Relaxed structures from a DFT study of Al on Zr's site in ZrO2 (P21/c)

They can include metastable forms and reference structures, such as a clean host or a free molecule. Learned potentials proposed many of the starting structures, and made any amorphous part.

A periodic cell (AlO96Zr47, charge -1), relaxed in HSE06:
144
Lattice="-4.2653 -10.3944 -5.2491 4.2653 -10.3944 5.2491 -11.1837 5.1972 5.2491" pbc="T T T"
Zr -3.381 -10.223 -3.756
O -4.935 -9.058 -2.767
O -4.47 -6.525 -2.495
O -4.502 -11.706 -2.444
O -2.583 -4.277 -1.852
O -2.596 -14.69 -1.837
O -7.753 -9.479 -1.838
O -2.606 -9.501 -1.84
Zr -6.061 -10.614 -1.508
Zr -6.022 -5.394 -1.517
Zr -3.811 -13.215 -1.097
Zr -8.95 -8.007 -1.096
Zr -3.797 -8.026 -1.113
O -2.105 -17.295 -0.784
O -7.269 -12.086 -0.766
O -2.102 -12.099 -0.784
O -12.394 -6.897 -0.784
O -7.244 -6.88 -0.781
O -2.103 -6.891 -0.791
O -0.252 -19.733 -0.223
O -0.22 -14.352 -0.124
O -5.379 -14.327 -0.121
O -10.509 -9.13 -0.127
O -5.372 -9.122 -0.126
O -0.237 -9.126 -0.132
O -0.226 -3.96 -0.125
O -10.53 -3.939 -0.125
O -5.338 -3.903 -0.134
O -4.935 -11.662 0.149
O -10.064 -6.464 0.121
O -4.916 -6.444 0.131
O -3.041 -13.9 0.787
O -8.186 -8.696 0.79
O -3.046 -8.694 0.786
O -13.388 -3.51 0.777
O -8.186 -3.507 0.78
O -3.008 -3.467 0.75
Zr -1.355 -17.995 1.096
Zr -6.507 -12.783 1.11
Zr -1.338 -12.774 1.104
Zr -11.643 -7.587 1.094
Zr -6.484 -7.565 1.103
Zr -1.34 -7.572 1.096
Zr -11.673 -2.385 1.08
Zr -6.481 -2.376 1.09
Zr -1.302 -2.321 1.083
Zr -4.241 -15.379 1.525
Zr 0.892 -15.38 1.523
Zr -9.4 -10.18 1.526
Zr -4.255 -10.172 1.531
Zr 0.9 -10.163 1.522
Zr -9.404 -4.978 1.525
Zr 0.905 -4.968 1.517
Zr -4.23 -4.942 1.506
Zr -4.251 0.221 1.528
O -2.531 -16.503 1.841
O -7.698 -11.297 1.845
O -2.547 -11.298 1.841
O -12.809 -6.092 1.844
O -7.698 -6.101 1.846
O -2.54 -6.081 1.826
O -7.698 -0.897 1.827
O -2.555 -0.895 1.861
O -5.813 -14.265 2.501
O -0.65 -14.246 2.497
O -10.964 -9.069 2.502
O -5.82 -9.058 2.504
O -0.667 -9.059 2.498
O -10.972 -3.86 2.493
O -5.814 -3.86 2.493
O -0.651 -3.849 2.502
O -5.819 1.343 2.497
O -5.364 -16.92 2.744
O -10.518 -11.744 2.748
O -0.209 -11.711 2.746
O -0.218 -6.536 2.745
O -10.523 -1.323 2.742
O -5.37 -1.33 2.745
O -5.371 -11.732 2.761
O -10.496 -6.535 2.754
O -5.365 -6.522 2.763
O -8.635 -14.684 3.398
O -3.476 -14.688 3.408
O -8.64 -9.497 3.419
O -3.488 -9.489 3.408
O 1.698 -9.487 3.393
O -8.637 -4.293 3.402
O -3.473 -4.272 3.39
O -8.644 0.918 3.397
Zr -6.94 -15.821 3.72
Zr -12.083 -10.63 3.719
Zr -6.952 -10.635 3.744
Zr -1.783 -10.613 3.725
Zr -12.086 -5.42 3.72
Zr -6.94 -5.422 3.73
Zr -1.778 -5.415 3.718
Zr -12.074 -0.218 3.726
Zr -6.956 -0.203 3.716
Zr -9.914 -13.291 4.144
Zr 0.57 -13.137 4.144
Zr 0.484 -8.045 4.131
Zr -9.847 -2.813 4.14
Zr -4.693 -13.217 4.153
Zr -9.838 -8.017 4.155
Zr -4.706 -8.022 4.158
Zr -4.7 -2.82 4.156
Zr -9.891 2.438 4.166
O 2.291 -11.976 4.434
O -8.163 -12.114 4.458
O -2.989 -12.088 4.463
O -8.142 -6.888 4.481
O -2.999 -6.88 4.461
O -8.144 -1.692 4.451
O -6.266 -9.141 5.133
O -1.115 -9.127 5.117
O -6.269 -3.941 5.12
O -10.969 -11.711 5.376
O -5.82 -11.673 5.377
O -0.644 -11.647 5.367
O -10.959 -6.468 5.374
O -5.82 -6.478 5.42
O -0.659 -6.457 5.371
O -10.954 -1.274 5.369
O -5.814 -1.266 5.374
O -10.78 3.746 5.575
O -3.922 -8.703 6.021
O 1.205 -8.692 6.034
O -9.093 -3.487 6.011
O -3.946 -3.514 6.037
O -9.029 1.642 6.02
O -9.095 -8.678 6.052
Zr -2.228 -7.569 6.34
Zr -7.384 -2.382 6.349
Zr -7.409 -7.538 6.407
Zr -5.14 -10.161 6.78
Zr -5.181 -4.986 6.81
O -8.585 -11.292 7.081
O -3.46 -6.121 7.103
O -8.585 -6.045 7.105
O -8.59 -0.918 7.098
O -6.764 -3.87 7.736
O -6.703 -9.026 7.754
O -6.365 -6.435 8.111
Al -7.951 -5.333 8.784

A periodic cell (AlO96Zr47, charge -1), relaxed in DD-r2SCAN (20.6% exact exchange):
144
Lattice="-4.2734 -10.3983 -5.2344 4.2734 -10.3983 5.2344 -11.1317 5.1992 5.2344" pbc="T T T"
Zr -3.389 -10.232 -3.742
O -4.942 -9.063 -2.747
O -4.459 -6.532 -2.495
O -4.493 -11.714 -2.443
O -2.615 -14.722 -1.811
O -7.757 -9.508 -1.812
O -2.623 -9.529 -1.813
O -2.599 -4.301 -1.827
Zr -6.049 -10.616 -1.501
Zr -6.01 -5.395 -1.514
Zr -3.808 -13.217 -1.092
Zr -8.931 -8.007 -1.092
Zr -3.795 -8.025 -1.107
O -2.086 -17.327 -0.8
O -7.238 -12.114 -0.779
O -2.085 -12.128 -0.801
O -12.347 -6.924 -0.8
O -7.211 -6.907 -0.796
O -2.085 -6.917 -0.808
O -0.265 -19.734 -0.207
O -0.23 -14.358 -0.117
O -5.373 -14.337 -0.114
O -10.488 -9.138 -0.12
O -5.366 -9.13 -0.115
O -0.246 -9.133 -0.125
O -0.234 -3.962 -0.118
O -10.509 -3.944 -0.118
O -5.332 -3.908 -0.127
O -4.915 -11.667 0.144
O -10.029 -6.466 0.115
O -4.895 -6.448 0.124
O -3.046 -13.884 0.805
O -8.177 -8.68 0.809
O -3.053 -8.676 0.805
O -13.365 -3.489 0.797
O -8.177 -3.488 0.798
O -3.011 -3.449 0.764
Zr -1.342 -18.015 1.09
Zr -6.485 -12.796 1.109
Zr -1.329 -12.786 1.102
Zr -11.606 -7.597 1.092
Zr -6.462 -7.575 1.101
Zr -1.332 -7.582 1.094
Zr -11.636 -2.392 1.078
Zr -6.458 -2.385 1.088
Zr -1.293 -2.326 1.079
Zr -4.223 -15.394 1.521
Zr 0.893 -15.392 1.519
Zr -9.37 -10.192 1.522
Zr -4.241 -10.184 1.529
Zr 0.9 -10.173 1.518
Zr -9.374 -4.987 1.521
Zr -4.215 -4.95 1.502
Zr 0.904 -4.977 1.514
Zr -4.235 0.213 1.525
O -2.501 -16.492 1.817
O -7.654 -11.281 1.823
O -2.519 -11.282 1.817
O -12.752 -6.074 1.82
O -7.654 -6.083 1.823
O -2.51 -6.063 1.802
O -7.653 -0.878 1.803
O -2.528 -0.879 1.842
O -5.795 -14.272 2.502
O -0.647 -14.252 2.497
O -10.932 -9.073 2.502
O -5.805 -9.061 2.506
O -0.664 -9.064 2.498
O -10.939 -3.861 2.493
O -5.797 -3.862 2.495
O -0.648 -3.849 2.501
O -5.801 1.343 2.496
O -5.333 -16.931 2.73
O -10.471 -11.756 2.734
O -5.34 -11.741 2.748
O -0.192 -11.719 2.732
O -10.45 -6.542 2.74
O -5.332 -6.527 2.748
O -0.2 -6.543 2.732
O -10.477 -1.328 2.729
O -5.338 -1.336 2.733
O -8.615 -14.712 3.41
O -3.469 -14.719 3.418
O -8.622 -9.526 3.431
O -3.483 -9.516 3.42
O 1.693 -9.509 3.397
O -8.617 -4.32 3.413
O -3.467 -4.295 3.398
O -8.623 0.893 3.407
Zr -6.905 -15.824 3.71
Zr -12.034 -10.63 3.71
Zr -6.918 -10.635 3.735
Zr -1.764 -10.614 3.715
Zr -12.038 -5.418 3.71
Zr -6.905 -5.42 3.72
Zr -1.758 -5.414 3.707
Zr -12.025 -0.213 3.716
Zr -6.921 -0.202 3.707
Zr -9.873 -13.292 4.136
Zr -4.666 -13.22 4.141
Zr 0.585 -13.138 4.132
Zr -9.797 -8.016 4.143
Zr -4.68 -8.02 4.148
Zr 0.496 -8.046 4.12
Zr -9.806 -2.811 4.128
Zr -4.674 -2.818 4.147
Zr -9.847 2.441 4.153
O -8.109 -12.142 4.429
O -2.949 -12.117 4.432
O 2.314 -11.99 4.402
O -2.959 -6.906 4.43
O -8.088 -1.718 4.421
O -8.086 -6.915 4.45
O -6.239 -9.146 5.128
O -1.101 -9.135 5.11
O -6.241 -3.947 5.117
O -0.616 -11.652 5.346
O -0.629 -6.461 5.35
O -10.896 -1.273 5.348
O -10.911 -11.711 5.355
O -5.777 -11.677 5.357
O -10.901 -6.469 5.352
O -5.777 -6.48 5.398
O -5.772 -1.267 5.354
O -10.723 3.754 5.55
O -3.905 -8.686 6.023
O 1.208 -8.677 6.036
O -9.062 -3.468 6.013
O -3.93 -3.497 6.043
O -8.995 1.659 6.022
O -9.065 -8.659 6.056
Zr -2.196 -7.579 6.323
Zr -7.341 -2.393 6.334
Zr -7.363 -7.548 6.389
Zr -5.102 -10.174 6.76
Zr -5.146 -4.998 6.796
O -8.517 -11.273 7.041
O -3.41 -6.104 7.066
O -8.517 -6.027 7.067
O -8.523 -0.9 7.061
O -6.662 -9.03 7.739
O -6.735 -3.881 7.73
O -6.31 -6.442 8.081
Al -7.895 -5.326 8.75

A periodic cell (AlO96Zr47, charge -1), relaxed in r2SCAN:
144
Lattice="-4.2817 -10.4501 -5.2588 4.2817 -10.4501 5.2588 -11.1779 5.2251 5.2588" pbc="T T T"
Zr -3.398 -10.28 -3.763
O -4.958 -9.107 -2.764
O -4.503 -11.772 -2.453
O -4.469 -6.565 -2.504
O -2.622 -14.799 -1.814
O -7.782 -9.558 -1.816
O -2.63 -9.579 -1.817
O -2.605 -4.325 -1.832
Zr -6.067 -10.673 -1.506
Zr -6.027 -5.425 -1.517
Zr -3.822 -13.288 -1.1
Zr -8.963 -8.051 -1.099
Zr -3.808 -8.07 -1.116
O -2.091 -17.417 -0.808
O -7.263 -12.177 -0.788
O -2.091 -12.192 -0.81
O -12.39 -6.962 -0.809
O -2.091 -6.954 -0.816
O -7.235 -6.944 -0.804
O -0.265 -19.843 -0.214
O -5.395 -14.409 -0.115
O -0.234 -14.432 -0.119
O -10.528 -9.184 -0.122
O -5.388 -9.176 -0.118
O -0.251 -9.179 -0.128
O -10.55 -3.965 -0.12
O -0.238 -3.983 -0.12
O -5.354 -3.928 -0.128
O -4.929 -11.724 0.145
O -10.061 -6.497 0.117
O -4.909 -6.479 0.127
O -3.058 -13.95 0.814
O -8.207 -8.72 0.817
O -3.064 -8.716 0.813
O -13.414 -3.503 0.805
O -8.207 -3.503 0.806
O -3.023 -3.464 0.772
Zr -1.348 -18.097 1.099
Zr -6.507 -12.855 1.116
Zr -1.334 -12.846 1.109
Zr -11.646 -7.63 1.1
Zr -6.484 -7.608 1.108
Zr -1.336 -7.615 1.101
Zr -11.677 -2.4 1.085
Zr -6.48 -2.392 1.095
Zr -1.298 -2.332 1.086
Zr -4.243 -15.465 1.526
Zr 0.891 -15.464 1.524
Zr -9.407 -10.238 1.527
Zr -4.259 -10.229 1.533
Zr 0.897 -10.22 1.522
Zr -9.412 -5.007 1.526
Zr -4.234 -4.97 1.507
Zr 0.904 -4.997 1.519
Zr -4.255 0.219 1.53
O -2.512 -16.57 1.821
O -7.684 -11.334 1.827
O -2.53 -11.335 1.82
O -12.799 -6.1 1.823
O -7.683 -6.11 1.827
O -2.521 -6.09 1.806
O -7.682 -0.879 1.806
O -2.539 -0.879 1.847
O -5.822 -14.342 2.512
O -0.655 -14.321 2.508
O -10.977 -9.118 2.512
O -5.832 -9.106 2.516
O -0.674 -9.108 2.508
O -10.985 -3.88 2.504
O -5.825 -3.881 2.506
O -0.656 -3.867 2.511
O -5.828 1.351 2.507
O -5.352 -17.016 2.744
O -10.508 -11.817 2.748
O -0.194 -11.777 2.746
O -0.201 -6.576 2.746
O -10.514 -1.335 2.742
O -5.357 -1.343 2.747
O -5.359 -11.8 2.762
O -10.488 -6.576 2.754
O -5.351 -6.561 2.763
O -8.65 -14.788 3.429
O -3.486 -14.795 3.438
O -3.5 -9.566 3.44
O 1.694 -9.56 3.417
O -8.652 -4.345 3.434
O -3.483 -4.319 3.418
O -8.659 0.894 3.428
O -8.657 -9.577 3.452
Zr -6.933 -15.907 3.73
Zr -12.079 -10.689 3.729
Zr -1.774 -10.672 3.735
Zr -12.084 -5.45 3.729
Zr -6.933 -5.452 3.74
Zr -1.766 -5.446 3.727
Zr -12.07 -0.22 3.736
Zr -6.949 -0.207 3.726
Zr -6.945 -10.694 3.755
Zr 0.583 -13.206 4.149
Zr 0.491 -8.092 4.137
Zr -9.848 -2.829 4.145
Zr -9.915 -13.362 4.153
Zr -4.69 -13.29 4.159
Zr -9.84 -8.061 4.16
Zr -4.704 -8.066 4.165
Zr -4.698 -2.837 4.163
Zr -9.89 2.449 4.17
O -8.143 -12.206 4.445
O -2.966 -12.18 4.448
O 2.316 -12.052 4.42
O -2.975 -6.943 4.446
O -8.122 -1.73 4.437
O -8.121 -6.953 4.466
O -1.114 -9.181 5.132
O -6.272 -3.968 5.14
O -6.271 -9.193 5.15
O -10.952 -11.769 5.381
O -5.8 -11.734 5.383
O -0.622 -11.709 5.373
O -10.944 -6.501 5.378
O -5.801 -6.512 5.426
O -0.635 -6.492 5.376
O -10.938 -1.279 5.375
O -5.796 -1.272 5.38
O -10.765 3.771 5.577
O -9.103 -3.482 6.046
O -9.105 -8.699 6.089
O -3.926 -8.726 6.056
O 1.206 -8.719 6.067
O -3.952 -3.511 6.075
O -9.034 1.671 6.056
Zr -7.397 -7.581 6.422
Zr -2.21 -7.612 6.354
Zr -7.373 -2.4 6.365
Zr -5.13 -10.219 6.79
Zr -5.173 -5.018 6.824
O -8.556 -11.326 7.069
O -8.558 -6.054 7.097
O -3.431 -6.132 7.095
O -8.562 -0.902 7.089
O -6.698 -9.073 7.774
O -6.774 -3.901 7.766
O -6.344 -6.471 8.124
Al -7.93 -5.352 8.791
